Relaxed point defects in TiN2Be2 (P63/mmc)

Each is one defect in a periodic cell, named by the atoms that it adds and removes. Nearby atoms may have rearranged, and its site needn't be the most stable one. Unless it was free, the lattice is the bulk crystal's, which may come from another functional.

One N vacancy (Be48N47Ti24, net moment 1 μB), relaxed in r2SCAN:
119
Lattice="-8.6817 -5.0124 0 8.6817 -5.0124 0 0 0 10.4072" pbc="T T T"
Be -2.901 -6.679 0.701
Be 2.901 -6.679 0.701
Be 0 -6.638 0.713
Be -7.196 -4.199 0.713
Be -4.338 -4.176 0.705
Be -1.449 -4.175 0.705
Be 1.449 -4.175 0.705
Be 4.338 -4.176 0.705
Be 7.196 -4.199 0.713
Be -2.895 -1.674 0.705
Be 0 -1.679 0.701
Be 2.895 -1.674 0.705
N -2.903 -8.345 1.105
N 2.903 -8.345 1.105
N -4.347 -5.845 1.103
N -1.459 -5.845 1.105
N 1.459 -5.845 1.105
N 4.347 -5.845 1.103
N -2.894 -3.342 1.104
N 0 -3.348 1.103
N 2.894 -3.342 1.104
N -1.444 -0.847 1.105
N 1.444 -0.847 1.105
Ti -1.473 -7.504 2.594
Ti 1.473 -7.504 2.594
Ti -5.799 -5.006 2.603
Ti -2.895 -5.011 2.601
Ti 0 -5.025 2.603
Ti 2.895 -5.011 2.601
Ti 5.799 -5.006 2.603
Ti -4.339 -2.506 2.601
Ti -1.448 -2.508 2.601
Ti 1.448 -2.508 2.601
Ti 4.339 -2.506 2.601
Ti 0 -0.03 2.594
N 0 -8.354 4.085
N -7.231 -5.848 4.102
N -4.341 -5.848 4.099
N -1.445 -5.844 4.102
N 1.445 -5.844 4.102
N 4.341 -5.848 4.099
N 7.231 -5.848 4.102
N -5.786 -3.345 4.102
N -2.894 -3.342 4.099
N 0 -3.342 4.099
N 2.894 -3.342 4.099
N 5.786 -3.345 4.102
Be -1.44 -9.186 4.497
Be 1.44 -9.186 4.497
Be -5.786 -6.682 4.501
Be -2.892 -6.684 4.499
Be 0 -6.691 4.497
Be 2.892 -6.684 4.499
Be 5.786 -6.682 4.501
Be -4.341 -4.179 4.501
Be -1.446 -4.176 4.501
Be 1.446 -4.176 4.501
Be 4.341 -4.179 4.501
Be 0 -1.669 4.499
Be 0 -8.354 5.905
Be -7.234 -5.846 5.906
Be -4.34 -5.848 5.906
Be -1.445 -5.848 5.906
Be 1.445 -5.848 5.906
Be 4.34 -5.848 5.906
Be 7.234 -5.846 5.906
Be -5.789 -3.344 5.906
Be -2.894 -3.342 5.908
Be 0 -3.341 5.906
Be 2.894 -3.342 5.908
Be 5.789 -3.344 5.906
N -1.445 -9.188 6.318
N 1.445 -9.188 6.318
N -2.893 -6.684 6.317
N 0 -6.686 6.318
N 2.893 -6.684 6.317
N -4.341 -4.178 6.318
N -1.446 -4.177 6.318
N 1.446 -4.177 6.318
N 4.341 -4.178 6.318
N -2.895 -1.67 6.318
N 0 -1.67 6.317
N 2.895 -1.67 6.318
Ti -1.45 -7.517 7.809
Ti 1.45 -7.517 7.809
Ti -5.784 -5.015 7.806
Ti -2.893 -5.014 7.805
Ti 0 -5.008 7.806
Ti 2.893 -5.014 7.805
Ti 5.784 -5.015 7.806
Ti -4.342 -2.506 7.805
Ti -1.446 -2.505 7.805
Ti 1.446 -2.505 7.805
Ti 4.342 -2.506 7.805
Ti 0 -0.003 7.809
N -1.434 -9.182 9.338
N 1.434 -9.182 9.338
N -2.896 -6.682 9.295
N 0 -6.698 9.338
N 2.896 -6.682 9.295
N -4.343 -4.176 9.294
N -1.446 -4.179 9.294
N 1.446 -4.179 9.294
N 4.343 -4.176 9.294
N -2.892 -1.669 9.294
N 0 -1.674 9.295
N 2.892 -1.669 9.294
Be 0 -8.354 9.633
Be -2.897 -8.349 9.706
Be 2.897 -8.349 9.706
Be -4.344 -5.846 9.703
Be -1.453 -5.848 9.706
Be 1.453 -5.848 9.706
Be 4.344 -5.846 9.703
Be -2.894 -3.342 9.701
Be 0 -3.346 9.703
Be 2.894 -3.342 9.701
Be -1.444 -0.841 9.706
Be 1.444 -0.841 9.706
